Relaxed surfaces of PbP (I4mm)

Miller indices refer to the conventional cell with roughly a = 4.0 Å, c = 6.2 Å. A slab's termination, or an adsorbate's site, needn't be the most stable one. Unless it was free, the lattice is the bulk crystal's, which may come from another functional.

A (103) slab (16 P and 16 Pb atoms), relaxed in r2SCAN with the first 14 atoms held:
32
Lattice="7.041 0 0 2.247 7.6312 0 0 0 29.3354" pbc="T T F"
P 4.911 0.627 11.486
P 6.034 4.443 11.486
Pb 3.983 2.974 12.803
Pb 5.107 6.789 12.803
P 1.54 1.62 13.351
P 2.664 5.435 13.351
Pb 6.53 0.15 14.668
Pb 7.654 3.966 14.668
P 5.211 2.612 15.215
P 6.334 6.428 15.215
Pb 3.16 1.143 16.532
Pb 4.283 4.958 16.532
P 1.84 3.605 17.08
P 2.964 7.42 17.08
Pb 0.352 0.019 7.16
P 8.07 4.129 7.198
P 7.343 6.033 7.864
P 6.834 2.671 8.021
Pb 3.797 0.9 9.015
Pb 4.965 4.81 8.992
P 3.698 7.326 9.618
Pb 7.26 1.956 10.943
Pb 8.461 5.854 10.878
Pb 6.605 2.171 18.329
Pb 7.74 6.041 18.355
P 4.255 0.838 18.998
P 5.392 4.622 19.055
Pb 2.859 3.277 19.763
Pb 4.01 7.126 19.777
P 0.77 1.911 20.785
P 1.896 5.582 20.797
Pb 6.653 4.269 21.547

A (103) slab (8 P and 8 Pb atoms), relaxed in r2SCAN with the first 6 atoms held:
16
Lattice="3.9776 0 0 -1.9888 6.7543 0 0 0 28.0185" pbc="T T F"
P 1.989 4.534 11.486
Pb 0 2.981 12.803
P 1.989 1.02 13.351
Pb 1.989 6.222 14.668
P 0 4.261 15.215
Pb 1.989 2.708 16.532
Pb 1.989 6.43 7.25
P 0 4.535 7.502
Pb 1.99 3.284 9.033
P -0.002 1.13 9.612
Pb -0.002 6.495 10.943
P -0.001 0.714 17.16
Pb 0.001 5.808 18.481
P 1.989 3.928 18.971
Pb 0.002 1.911 19.833
P 1.991 0.416 20.795

A (213) slab (22 P and 22 Pb atoms), relaxed in r2SCAN with the first 18 atoms held:
44
Lattice="8.4697 0 0 1.868 8.6958 0 0 0 29.3821" pbc="T T F"
Pb 2.887 1.199 12.251
Pb 7.121 1.199 12.251
P 2.561 3.998 12.651
P 6.796 3.998 12.651
Pb 2.887 6.658 13.611
Pb 7.121 6.658 13.611
P 0.693 0.761 14.011
P 4.928 0.761 14.011
Pb 1.019 3.42 14.972
Pb 5.253 3.42 14.972
P 4.928 6.219 15.371
P 9.163 6.219 15.371
Pb 3.386 0.182 16.332
Pb 7.62 0.182 16.332
P 3.06 2.981 16.731
P 7.295 2.981 16.731
Pb 3.386 5.641 17.692
Pb 7.62 5.641 17.692
P 5.433 6.876 7.557
P 2.887 4.843 7.804
Pb 2.364 2.126 7.93
Pb 6.433 2.368 7.942
P 4.973 4.897 8.131
Pb 2.734 7.489 9.061
P 8.61 2.177 9.624
P 4.442 1.717 9.727
Pb 6.636 7.751 9.744
Pb 4.726 4.431 10.969
Pb 8.931 4.443 10.988
P 8.888 7.179 11.045
P 4.438 7.214 11.231
P 7.319 8.442 18.102
P 3.007 8.406 18.335
Pb 5.665 2.326 19.121
Pb 1.449 2.407 19.097
P 9.525 5.121 19.63
P 5.469 5.181 19.596
Pb 5.098 7.962 20.288
Pb 9.784 7.901 20.563
P 7.772 2.038 20.791
P 3.506 2.043 20.896
Pb 3.345 4.798 21.3
Pb 7.539 4.639 21.513
P 3.375 7.232 22.292

A (112) slab (14 P and 14 Pb atoms), relaxed in r2SCAN with the first 10 atoms held:
28
Lattice="7.041 0 0 1.9469 6.7665 0 0 0 29.1388" pbc="T T F"
Pb 1.436 2.769 11.705
Pb 5.93 6.152 11.705
P 2.664 1.138 13.518
P 7.158 4.521 13.518
Pb 5.107 2.569 13.807
Pb 2.56 5.953 13.807
P 6.334 0.939 15.621
P 3.787 4.322 15.621
Pb 1.736 2.37 15.91
Pb 6.23 5.753 15.91
Pb 1.535 3.363 7.105
P 2.773 5.835 7.203
Pb 5.455 6.404 7.184
P 2.752 1.64 8.936
P 6.816 4.633 8.891
Pb 4.9 2.93 9.71
Pb 2.158 6.089 9.675
P 6.152 1.184 11.345
P 3.583 4.593 11.389
P 2.914 0.802 17.78
Pb 5.258 2.46 17.869
Pb 2.718 5.848 17.881
P 7.468 4.14 17.995
P 4.094 4.29 19.641
Pb 2.132 2.462 19.759
P 6.016 0.661 19.88
Pb 6.591 4.753 20.562
P 6.979 1.783 21.28
